Relaxed structures from a DFT study of Mo(C6H6)2 adsorbed on Mo(110) precovered with 4.6 NH per nm²

They can include metastable forms and reference structures, such as a clean host or a free molecule. Learned potentials proposed many of the starting structures, and made any amorphous part.

A slab (C12H20Mo101N8), relaxed in rev-vdW-DF2 with the first 50 atoms held:
141
Lattice="13.6343 0 0 -4.5448 12.8545 0 0 0 27.5" pbc="T T F"
Mo 0 0 6
Mo 2.727 0 6
Mo 5.454 0 6
Mo 8.181 0 6
Mo 10.907 0 6
Mo -0.909 2.571 6
Mo 1.818 2.571 6
Mo 4.545 2.571 6
Mo 7.272 2.571 6
Mo 9.998 2.571 6
Mo -1.818 5.142 6
Mo 0.909 5.142 6
Mo 3.636 5.142 6
Mo 6.363 5.142 6
Mo 9.089 5.142 6
Mo -2.727 7.713 6
Mo 0 7.713 6
Mo 2.727 7.713 6
Mo 5.454 7.713 6
Mo 8.181 7.713 6
Mo -3.636 10.284 6
Mo -0.909 10.284 6
Mo 1.818 10.284 6
Mo 4.545 10.284 6
Mo 7.272 10.284 6
Mo 0.909 1.286 8.226
Mo 3.636 1.286 8.226
Mo 6.363 1.286 8.226
Mo 9.089 1.286 8.226
Mo 11.816 1.286 8.226
Mo 0 3.856 8.226
Mo 2.727 3.856 8.226
Mo 5.454 3.856 8.226
Mo 8.181 3.856 8.226
Mo 10.907 3.856 8.226
Mo -0.909 6.427 8.226
Mo 1.818 6.427 8.226
Mo 4.545 6.427 8.226
Mo 7.272 6.427 8.226
Mo 9.999 6.427 8.226
Mo -1.818 8.998 8.226
Mo 0.909 8.998 8.226
Mo 3.636 8.998 8.226
Mo 6.363 8.998 8.226
Mo 9.089 8.998 8.226
Mo -2.727 11.569 8.226
Mo 0 11.569 8.226
Mo 2.727 11.569 8.226
Mo 5.454 11.569 8.226
Mo 8.181 11.569 8.226
Mo 10.914 0.019 10.402
Mo 1.806 2.562 10.433
Mo 10.011 2.559 10.396
Mo 0.921 5.154 10.437
Mo 6.363 5.171 10.422
Mo 0.007 7.718 10.418
Mo 2.713 7.691 10.416
Mo 5.469 7.726 10.445
Mo 10.889 7.69 10.439
Mo 1.826 10.267 10.447
Mo 13.631 0 10.498
Mo -0.896 2.584 10.481
Mo 4.532 2.572 10.484
Mo 7.269 2.572 10.485
Mo -1.816 5.148 10.474
Mo 3.648 5.144 10.479
Mo 9.079 5.138 10.48
Mo 8.171 7.723 10.461
Mo -3.635 10.281 10.484
Mo -0.896 10.273 10.455
Mo 4.539 10.272 10.45
Mo 7.262 10.284 10.454
Mo -1.821 12.844 10.462
Mo 3.648 12.84 10.486
Mo 0.942 12.851 10.464
Mo 8.18 3.824 12.536
Mo 11.72 1.35 12.646
Mo -0.877 6.436 12.638
Mo 1.762 6.447 12.625
Mo 4.519 6.386 12.605
Mo 3.557 8.943 12.597
Mo -1.766 8.962 12.587
Mo 0.985 8.956 12.605
Mo 9.067 8.984 12.649
Mo -2.644 11.541 12.649
Mo 0.091 11.558 12.631
Mo 8.208 11.649 12.63
Mo 5.622 11.682 12.61
Mo 0.951 1.275 12.742
Mo 3.625 1.296 12.655
Mo 6.357 1.258 12.688
Mo 9.107 1.309 12.68
Mo 0.071 3.826 12.676
Mo 2.6 3.832 12.682
Mo 5.502 3.82 12.663
Mo 10.843 3.841 12.652
Mo 7.21 6.43 12.676
Mo 9.978 6.455 12.705
Mo 6.305 9.045 12.67
Mo 2.78 11.539 12.725
N 4.652 10.257 13.791
N 7.745 0.345 13.942
N -0.532 2.279 13.919
N 4.999 2.264 13.934
N 3.169 5.443 13.886
N 11.416 5.415 13.886
N -1.245 10.511 13.875
N -3.995 12.427 13.927
C 8.72 6.449 14.84
C 9.593 7.651 14.796
C 7.543 9.132 14.846
H 4.637 10.267 14.82
H -0.605 2.346 14.941
H 3.178 5.408 14.911
H 11.507 5.355 14.908
C 6.679 7.939 14.879
C 8.998 8.988 14.941
H -1.12 10.469 14.893
H -4.095 12.537 14.943
H 7.826 0.299 14.964
H 4.904 2.304 14.954
C 7.271 6.606 14.993
H 9.141 5.491 15.149
H 10.633 7.556 15.114
H 7.122 10.104 15.106
H 5.63 8.044 15.156
H 9.622 9.843 15.207
H 6.659 5.757 15.296
Mo 8.161 7.813 16.684
H 10.613 8.515 18.339
H 9.983 6.081 18.438
H 5.762 7.163 18.425
C 6.813 7.456 18.433
C 9.562 8.223 18.385
C 8.536 9.223 18.417
H 6.394 9.599 18.431
H 8.802 10.281 18.375
H 7.575 5.397 18.465
C 7.841 6.456 18.467
C 9.203 6.845 18.468
C 7.175 8.835 18.465

A slab (C12H20Mo101N8), relaxed in rev-vdW-DF2 with the first 50 atoms held:
141
Lattice="13.6343 0 0 -4.5448 12.8545 0 0 0 27.5" pbc="T T F"
Mo 0 0 6
Mo 2.727 0 6
Mo 5.454 0 6
Mo 8.181 0 6
Mo 10.907 0 6
Mo -0.909 2.571 6
Mo 1.818 2.571 6
Mo 4.545 2.571 6
Mo 7.272 2.571 6
Mo 9.998 2.571 6
Mo -1.818 5.142 6
Mo 0.909 5.142 6
Mo 3.636 5.142 6
Mo 6.363 5.142 6
Mo 9.089 5.142 6
Mo -2.727 7.713 6
Mo 0 7.713 6
Mo 2.727 7.713 6
Mo 5.454 7.713 6
Mo 8.181 7.713 6
Mo -3.636 10.284 6
Mo -0.909 10.284 6
Mo 1.818 10.284 6
Mo 4.545 10.284 6
Mo 7.272 10.284 6
Mo 0.909 1.286 8.226
Mo 3.636 1.286 8.226
Mo 6.363 1.286 8.226
Mo 9.089 1.286 8.226
Mo 11.816 1.286 8.226
Mo 0 3.856 8.226
Mo 2.727 3.856 8.226
Mo 5.454 3.856 8.226
Mo 8.181 3.856 8.226
Mo 10.907 3.856 8.226
Mo -0.909 6.427 8.226
Mo 1.818 6.427 8.226
Mo 4.545 6.427 8.226
Mo 7.272 6.427 8.226
Mo 9.999 6.427 8.226
Mo -1.818 8.998 8.226
Mo 0.909 8.998 8.226
Mo 3.636 8.998 8.226
Mo 6.363 8.998 8.226
Mo 9.089 8.998 8.226
Mo -2.727 11.569 8.226
Mo 0 11.569 8.226
Mo 2.727 11.569 8.226
Mo 5.454 11.569 8.226
Mo 8.181 11.569 8.226
Mo 5.493 0.01 10.445
Mo 10.928 0.024 10.413
Mo 1.804 2.575 10.449
Mo 10.011 2.559 10.392
Mo 0.902 5.16 10.436
Mo 6.346 5.171 10.441
Mo 0.001 7.724 10.418
Mo 2.703 7.702 10.427
Mo 5.444 7.737 10.444
Mo 10.87 7.681 10.425
Mo -0.896 10.271 10.434
Mo 4.54 10.279 10.449
Mo 0.014 -0.001 10.508
Mo -0.894 2.582 10.488
Mo 4.537 2.579 10.495
Mo 7.277 2.57 10.485
Mo 9.065 5.136 10.478
Mo 11.811 5.144 10.47
Mo 3.641 5.15 10.48
Mo 8.157 7.724 10.46
Mo -3.636 10.284 10.48
Mo 1.82 10.266 10.453
Mo 7.262 10.291 10.456
Mo -1.815 12.847 10.464
Mo 3.661 12.836 10.479
Mo 8.17 3.824 12.539
Mo 10.824 3.845 12.639
Mo -0.919 6.408 12.634
Mo 4.461 6.424 12.613
Mo 1.668 6.48 12.582
Mo -1.841 8.917 12.557
Mo 3.505 8.906 12.624
Mo 0.863 9.03 12.637
Mo 0.112 11.635 12.605
Mo 8.236 11.647 12.635
Mo 5.651 11.711 12.619
Mo 6.389 1.231 12.686
Mo 0.982 1.262 12.743
Mo 3.656 1.315 12.663
Mo 9.129 1.331 12.683
Mo 11.75 1.378 12.661
Mo 0.057 3.834 12.71
Mo 5.445 3.827 12.713
Mo 2.596 3.893 12.653
Mo 7.211 6.44 12.651
Mo 9.948 6.453 12.714
Mo 9.056 8.991 12.655
Mo 6.281 9.052 12.658
Mo -2.576 11.508 12.658
Mo 2.826 11.533 12.696
N -0.93 10.29 13.804
N 4.625 10.269 13.752
N 7.791 0.327 13.934
N -0.459 2.245 13.94
N 5.071 2.178 13.94
N 4.018 4.854 13.885
N 11.382 5.406 13.899
N -3.943 12.403 13.92
C 8.654 6.424 14.808
C 9.525 7.633 14.808
H -0.876 10.284 14.829
H 4.62 10.275 14.783
H 3.84 4.906 14.895
H 11.466 5.338 14.922
C 6.609 7.91 14.859
C 7.47 9.105 14.861
H -4.049 12.525 14.934
H 7.87 0.276 14.956
H 4.947 2.238 14.957
H -0.536 2.298 14.963
C 7.201 6.575 14.966
C 8.923 8.966 14.966
H 9.075 5.469 15.127
H 10.559 7.535 15.143
H 5.556 8.008 15.126
H 7.042 10.073 15.124
H 6.582 5.718 15.235
H 9.542 9.824 15.234
Mo 8.07 7.761 16.672
H 7.114 5.431 18.428
H 9.592 5.76 18.426
C 8.929 6.628 18.449
H 5.571 7.428 18.354
C 6.653 7.57 18.387
C 9.481 7.949 18.402
H 10.563 8.091 18.381
C 7.205 8.891 18.439
H 6.543 9.759 18.409
H 9.021 10.088 18.44
C 7.527 6.441 18.452
C 8.607 9.077 18.458

A slab (C12H20Mo101N8), relaxed in rev-vdW-DF2 with the first 50 atoms held:
141
Lattice="13.6343 0 0 -4.5448 12.8545 0 0 0 27.5" pbc="T T F"
Mo 0 0 6
Mo 2.727 0 6
Mo 5.454 0 6
Mo 8.181 0 6
Mo 10.907 0 6
Mo -0.909 2.571 6
Mo 1.818 2.571 6
Mo 4.545 2.571 6
Mo 7.272 2.571 6
Mo 9.998 2.571 6
Mo -1.818 5.142 6
Mo 0.909 5.142 6
Mo 3.636 5.142 6
Mo 6.363 5.142 6
Mo 9.089 5.142 6
Mo -2.727 7.713 6
Mo 0 7.713 6
Mo 2.727 7.713 6
Mo 5.454 7.713 6
Mo 8.181 7.713 6
Mo -3.636 10.284 6
Mo -0.909 10.284 6
Mo 1.818 10.284 6
Mo 4.545 10.284 6
Mo 7.272 10.284 6
Mo 0.909 1.286 8.226
Mo 3.636 1.286 8.226
Mo 6.363 1.286 8.226
Mo 9.089 1.286 8.226
Mo 11.816 1.286 8.226
Mo 0 3.856 8.226
Mo 2.727 3.856 8.226
Mo 5.454 3.856 8.226
Mo 8.181 3.856 8.226
Mo 10.907 3.856 8.226
Mo -0.909 6.427 8.226
Mo 1.818 6.427 8.226
Mo 4.545 6.427 8.226
Mo 7.272 6.427 8.226
Mo 9.999 6.427 8.226
Mo -1.818 8.998 8.226
Mo 0.909 8.998 8.226
Mo 3.636 8.998 8.226
Mo 6.363 8.998 8.226
Mo 9.089 8.998 8.226
Mo -2.727 11.569 8.226
Mo 0 11.569 8.226
Mo 2.727 11.569 8.226
Mo 5.454 11.569 8.226
Mo 8.181 11.569 8.226
Mo -0.904 2.584 10.431
Mo 1.785 2.567 10.405
Mo 10.026 2.583 10.433
Mo 6.365 5.124 10.447
Mo 0.937 5.151 10.42
Mo 5.488 7.734 10.423
Mo 8.207 7.709 10.444
Mo -3.636 10.292 10.446
Mo -0.893 10.258 10.433
Mo 1.82 10.261 10.436
Mo 4.532 10.275 10.393
Mo 8.171 0.003 10.479
Mo 13.606 0.011 10.509
Mo 4.537 2.57 10.485
Mo 7.287 2.578 10.466
Mo -1.8 5.134 10.459
Mo 9.096 5.14 10.475
Mo 3.644 5.151 10.451
Mo -2.716 7.704 10.48
Mo 0.022 7.697 10.494
Mo 2.738 7.71 10.498
Mo 7.265 10.281 10.453
Mo 0.908 12.846 10.495
Mo 6.333 12.825 10.452
Mo -1.836 12.853 10.473
Mo 11.608 1.212 12.649
Mo 3.531 1.32 12.619
Mo 2.683 3.757 12.633
Mo 8.174 3.818 12.559
Mo 10.988 3.787 12.619
Mo 5.432 3.853 12.619
Mo 0.084 3.957 12.627
Mo 4.709 6.445 12.584
Mo -0.799 6.454 12.643
Mo 6.322 9.026 12.557
Mo -1.84 9.052 12.618
Mo -2.657 11.529 12.605
Mo 2.788 11.47 12.618
Mo 0.832 1.328 12.698
Mo 6.301 1.291 12.735
Mo 9.022 1.328 12.661
Mo 1.973 6.342 12.706
Mo 10.081 6.334 12.693
Mo 7.304 6.447 12.681
Mo 0.927 9.027 12.72
Mo 3.671 9.008 12.683
Mo 9.095 8.96 12.659
Mo 5.482 11.504 12.694
Mo 0.025 11.579 12.661
Mo 8.232 11.572 12.698
N 12.704 2.576 13.802
N 3.616 5.186 13.824
N 7.757 0.244 13.89
N 4.835 0.377 13.914
N 2.317 8.021 13.918
N -0.543 8.084 13.906
N -3.93 12.473 13.904
N 6.836 12.438 13.971
C 7.499 8.153 14.537
H 12.695 2.604 14.829
H 3.646 5.163 14.85
C 9.994 7.977 14.846
H 6.599 8.77 14.788
H 7.83 0.155 14.911
H 4.913 0.304 14.934
C 8.561 5.885 14.859
C 7.361 6.716 14.915
H -0.402 8.045 14.923
H 2.413 7.956 14.938
C 8.79 8.799 14.897
H -4.028 12.527 14.925
C 9.878 6.519 14.982
H 6.81 12.478 14.997
H 8.482 4.824 15.124
H -2.691 8.436 15.128
H 6.397 6.288 15.197
H 8.842 9.85 15.19
H 10.745 5.921 15.273
Mo 8.606 7.387 16.682
H 6.078 7.029 18.337
H 6.973 9.374 18.299
H 7.656 5.069 18.415
H 10.147 5.476 18.421
C 8.044 6.088 18.431
C 9.458 6.322 18.443
C 7.155 7.199 18.402
C 7.66 8.531 18.377
C 9.075 8.758 18.399
H 9.467 9.775 18.36
C 9.969 7.654 18.474
H -2.587 7.825 18.465

A slab (C12H20Mo101N8), relaxed in rev-vdW-DF2 with the first 50 atoms held:
141
Lattice="13.6343 0 0 -4.5448 12.8545 0 0 0 27.5" pbc="T T F"
Mo 0 0 6
Mo 2.727 0 6
Mo 5.454 0 6
Mo 8.181 0 6
Mo 10.907 0 6
Mo -0.909 2.571 6
Mo 1.818 2.571 6
Mo 4.545 2.571 6
Mo 7.272 2.571 6
Mo 9.998 2.571 6
Mo -1.818 5.142 6
Mo 0.909 5.142 6
Mo 3.636 5.142 6
Mo 6.363 5.142 6
Mo 9.089 5.142 6
Mo -2.727 7.713 6
Mo 0 7.713 6
Mo 2.727 7.713 6
Mo 5.454 7.713 6
Mo 8.181 7.713 6
Mo -3.636 10.284 6
Mo -0.909 10.284 6
Mo 1.818 10.284 6
Mo 4.545 10.284 6
Mo 7.272 10.284 6
Mo 0.909 1.286 8.226
Mo 3.636 1.286 8.226
Mo 6.363 1.286 8.226
Mo 9.089 1.286 8.226
Mo 11.816 1.286 8.226
Mo 0 3.856 8.226
Mo 2.727 3.856 8.226
Mo 5.454 3.856 8.226
Mo 8.181 3.856 8.226
Mo 10.907 3.856 8.226
Mo -0.909 6.427 8.226
Mo 1.818 6.427 8.226
Mo 4.545 6.427 8.226
Mo 7.272 6.427 8.226
Mo 9.999 6.427 8.226
Mo -1.818 8.998 8.226
Mo 0.909 8.998 8.226
Mo 3.636 8.998 8.226
Mo 6.363 8.998 8.226
Mo 9.089 8.998 8.226
Mo -2.727 11.569 8.226
Mo 0 11.569 8.226
Mo 2.727 11.569 8.226
Mo 5.454 11.569 8.226
Mo 8.181 11.569 8.226
Mo -0.89 2.599 10.415
Mo 1.791 2.568 10.379
Mo 10.026 2.577 10.435
Mo 0.916 5.128 10.447
Mo 3.639 5.148 10.449
Mo 11.81 5.147 10.44
Mo 5.495 7.723 10.413
Mo 8.209 7.711 10.445
Mo 4.537 10.271 10.392
Mo 7.274 10.28 10.448
Mo 8.199 0.008 10.49
Mo 10.905 0.006 10.465
Mo 13.612 0.002 10.487
Mo 4.541 2.569 10.477
Mo 7.305 2.563 10.483
Mo 6.368 5.117 10.451
Mo 9.08 5.142 10.464
Mo -2.716 7.709 10.482
Mo 0.015 7.68 10.476
Mo 2.73 7.703 10.496
Mo -0.889 10.254 10.458
Mo 1.821 10.265 10.464
Mo 9.985 10.301 10.461
Mo -1.829 12.849 10.464
Mo 0.931 12.841 10.518
Mo 3.534 1.341 12.598
Mo 11.78 1.434 12.617
Mo 2.645 3.75 12.631
Mo 8.183 3.783 12.56
Mo 0.01 3.874 12.575
Mo 5.423 3.867 12.615
Mo 10.929 3.851 12.57
Mo 4.712 6.433 12.581
Mo -0.789 6.468 12.641
Mo 6.362 8.999 12.563
Mo -1.839 9.057 12.619
Mo 5.456 11.407 12.633
Mo -2.7 11.528 12.617
Mo 9.102 1.185 12.731
Mo 0.888 1.292 12.654
Mo 6.315 1.288 12.74
Mo 1.989 6.349 12.712
Mo 7.325 6.431 12.686
Mo 10.056 6.359 12.696
Mo 3.737 8.927 12.661
Mo 9.097 8.976 12.662
Mo 2.796 11.428 12.689
Mo -0.022 11.631 12.72
Mo 8.126 11.639 12.686
Mo 0.961 9.007 12.765
N 3.659 5.128 13.813
N 6.425 12.809 13.831
N 7.675 0.296 13.936
N 4.808 0.467 13.93
N 2.365 7.998 13.937
N -0.562 8.091 13.926
N -4.01 12.5 13.9
N 1.293 10.677 13.976
C 7.496 8.145 14.559
H 3.685 5.111 14.84
H 6.593 8.752 14.813
C 8.582 5.889 14.86
C 7.373 6.706 14.925
C 9.991 7.995 14.879
H -0.484 8.05 14.95
C 8.782 8.804 14.909
H -4.072 12.59 14.921
H 6.413 12.82 14.858
H 7.69 0.194 14.958
H 4.885 0.406 14.951
C 9.893 6.536 14.989
H 2.48 7.952 14.956
H 1.359 10.696 15.002
H 8.517 4.828 15.127
H -2.696 8.466 15.146
H 6.414 6.265 15.206
H 8.823 9.858 15.19
H 10.769 5.944 15.264
Mo 8.617 7.387 16.697
H 6.067 7.223 18.35
H 7.142 9.485 18.332
H 7.486 5.138 18.406
H 10 5.348 18.439
C 7.953 6.123 18.425
C 7.153 7.305 18.42
C 7.762 8.589 18.404
C 9.19 8.707 18.412
H 9.661 9.69 18.377
C 9.38 6.246 18.464
C 9.992 7.53 18.488
H -2.554 7.614 18.472

A slab (C12H20Mo101N8), relaxed in rev-vdW-DF2 with the first 50 atoms held:
141
Lattice="13.6343 0 0 -4.5448 12.8545 0 0 0 27.5" pbc="T T F"
Mo 0 0 6
Mo 2.727 0 6
Mo 5.454 0 6
Mo 8.181 0 6
Mo 10.907 0 6
Mo -0.909 2.571 6
Mo 1.818 2.571 6
Mo 4.545 2.571 6
Mo 7.272 2.571 6
Mo 9.998 2.571 6
Mo -1.818 5.142 6
Mo 0.909 5.142 6
Mo 3.636 5.142 6
Mo 6.363 5.142 6
Mo 9.089 5.142 6
Mo -2.727 7.713 6
Mo 0 7.713 6
Mo 2.727 7.713 6
Mo 5.454 7.713 6
Mo 8.181 7.713 6
Mo -3.636 10.284 6
Mo -0.909 10.284 6
Mo 1.818 10.284 6
Mo 4.545 10.284 6
Mo 7.272 10.284 6
Mo 0.909 1.286 8.226
Mo 3.636 1.286 8.226
Mo 6.363 1.286 8.226
Mo 9.089 1.286 8.226
Mo 11.816 1.286 8.226
Mo 0 3.856 8.226
Mo 2.727 3.856 8.226
Mo 5.454 3.856 8.226
Mo 8.181 3.856 8.226
Mo 10.907 3.856 8.226
Mo -0.909 6.427 8.226
Mo 1.818 6.427 8.226
Mo 4.545 6.427 8.226
Mo 7.272 6.427 8.226
Mo 9.999 6.427 8.226
Mo -1.818 8.998 8.226
Mo 0.909 8.998 8.226
Mo 3.636 8.998 8.226
Mo 6.363 8.998 8.226
Mo 9.089 8.998 8.226
Mo -2.727 11.569 8.226
Mo 0 11.569 8.226
Mo 2.727 11.569 8.226
Mo 5.454 11.569 8.226
Mo 8.181 11.569 8.226
Mo 5.462 0.011 10.433
Mo 10.894 0.015 10.434
Mo 6.354 5.124 10.414
Mo 11.8 5.147 10.409
Mo -0.019 7.732 10.445
Mo 8.2 7.717 10.435
Mo -3.597 10.294 10.431
Mo 1.843 10.298 10.426
Mo -1.804 12.829 10.424
Mo 3.639 12.838 10.433
Mo 13.619 0.012 10.466
Mo 1.809 2.562 10.464
Mo 4.515 2.564 10.471
Mo 7.276 2.566 10.475
Mo 9.999 2.561 10.468
Mo 12.718 2.586 10.49
Mo 3.618 5.149 10.498
Mo 9.075 5.144 10.475
Mo 0.888 5.16 10.468
Mo 2.712 7.708 10.457
Mo 5.485 7.708 10.467
Mo 10.901 7.699 10.461
Mo -0.893 10.276 10.481
Mo 4.573 10.267 10.475
Mo 7.29 10.291 10.49
Mo 6.415 1.215 12.611
Mo 0.984 1.255 12.606
Mo 3.632 1.293 12.642
Mo -0.041 3.834 12.648
Mo 10.819 3.965 12.623
Mo -1.026 6.32 12.638
Mo 7.175 6.287 12.639
Mo 4.51 6.39 12.64
Mo 1.692 6.507 12.648
Mo 9.93 6.468 12.631
Mo 3.683 9.017 12.636
Mo 1.091 9.078 12.629
Mo 9.168 9.083 12.621
Mo -2.761 11.59 12.625
Mo 2.677 11.627 12.566
Mo 8.199 11.573 12.58
Mo 9.06 1.233 12.664
Mo 11.781 1.289 12.718
Mo 5.555 3.796 12.652
Mo 8.12 3.831 12.656
Mo 2.719 3.917 12.71
Mo 6.472 8.914 12.667
Mo -1.729 8.97 12.689
Mo 0.018 11.585 12.655
Mo 5.508 11.588 12.658
N 8.14 7.715 13.793
N -0.036 7.756 13.775
N -0.352 2.184 13.888
N 10.288 2.385 13.877
N 4.155 2.866 13.892
N 3.057 5.607 13.92
N 5.097 9.937 13.886
N -1.391 10.664 13.887
H 8.159 7.703 14.82
H -0.005 7.758 14.804
H -0.43 2.252 14.909
H 10.225 2.446 14.9
H 4.257 2.812 14.911
H 3.163 5.537 14.939
H 5.028 10.033 14.906
H -1.294 10.628 14.91
H 2.738 11.083 15.404
H 3.111 8.595 15.621
C 2.018 10.463 15.951
C 2.233 9.061 16.079
H 0.728 12.148 16.447
C 0.881 11.071 16.55
C 1.304 8.264 16.806
H 1.474 7.19 16.918
C -0.051 10.274 17.273
C 0.159 8.871 17.401
H -0.919 10.739 17.746
H -0.55 8.261 17.964
Mo 2.023 9.941 18.165
H 4.634 11.544 18.269
H 4.937 9.063 18.554
C 3.925 10.972 18.872
C 4.095 9.569 19.031
H 2.676 12.7 19.338
C 2.815 11.627 19.476
C 3.156 8.82 19.793
H 3.278 7.74 19.901
C 1.876 10.878 20.237
C 2.045 9.474 20.395
H 1.017 11.378 20.688
H 1.317 8.897 20.968
